Relaxed surfaces of Al2O3 (R-3c)

Miller indices refer to the conventional cell with roughly a = 4.7 Å, c = 12.9 Å. A slab's termination, or an adsorbate's site, needn't be the most stable one. Unless it was free, the lattice is the bulk crystal's, which may come from another functional.

A (10-17) slab (28 Al and 42 O atoms), relaxed in r2SCAN+rVV10:
70
Lattice="4.7527 0 0 -2.3764 10.5325 0 0 0 26.5936" pbc="T T F"
O 3.435 1.009 6.985
O 0.859 2.292 7.424
Al 0.065 3.718 7.905
Al 2.495 1.998 8.015
Al -0.014 0.668 8.061
O 3.117 3.736 8.061
O 1.808 9.366 8.357
O 0.838 5.075 8.615
O 1.65 0.387 8.898
O 3.128 6.326 9.141
Al 2.359 7.885 9.254
Al 0.234 9.464 9.266
O 3.855 1.609 9.511
Al 2.356 4.566 9.598
O 0.664 7.685 9.778
Al -0.039 5.965 9.944
O 1.597 2.837 9.99
O -1.396 8.838 10.397
O -0.774 4.286 10.604
Al 2.365 1.232 10.662
Al -0.011 2.581 10.826
O 0.758 10.009 10.912
O 1.438 5.462 11.111
O 0.754 0.905 11.527
Al -0.015 8.28 11.614
O -0.736 6.593 11.716
Al 2.401 9.772 11.722
O 3.3 2.059 12.029
Al -0.013 4.893 12.334
O 1.658 8.049 12.336
O 0.716 3.21 12.542
Al 2.353 6.33 12.465
O -0.915 9.203 12.921
O 3.09 4.659 13.171
Al 0.006 1.522 13.254
Al 2.371 2.958 13.34
O 1.663 10.353 13.422
O 0.915 5.809 13.673
O 1.661 1.27 14.051
Al 2.399 8.683 14.129
O 3.095 6.964 14.257
Al 0.013 10.12 14.26
O 3.83 2.421 14.565
Al 2.351 5.241 14.872
O 0.736 8.42 14.878
Al 0.015 6.732 14.98
O 1.623 3.575 15.067
O -1.438 9.551 15.482
O -0.758 5.003 15.681
Al 2.387 1.899 15.767
Al 0.011 3.248 15.932
O 3.15 0.194 15.989
O 1.396 6.174 16.197
O 0.779 1.643 16.604
Al 0.039 9.047 16.649
O -0.664 7.327 16.816
Al -2.356 10.446 16.996
O 3.274 2.871 17.083
Al -0.234 5.549 17.328
Al 2.394 7.128 17.339
O 1.625 8.687 17.453
O 0.727 4.093 17.696
O -0.838 9.937 17.979
O 2.945 5.646 18.236
O 4.012 0.744 18.533
Al 2.391 3.812 18.533
Al -0.119 2.482 18.578
Al 2.312 0.762 18.688
O 1.517 2.188 19.17
O 3.694 3.471 19.609
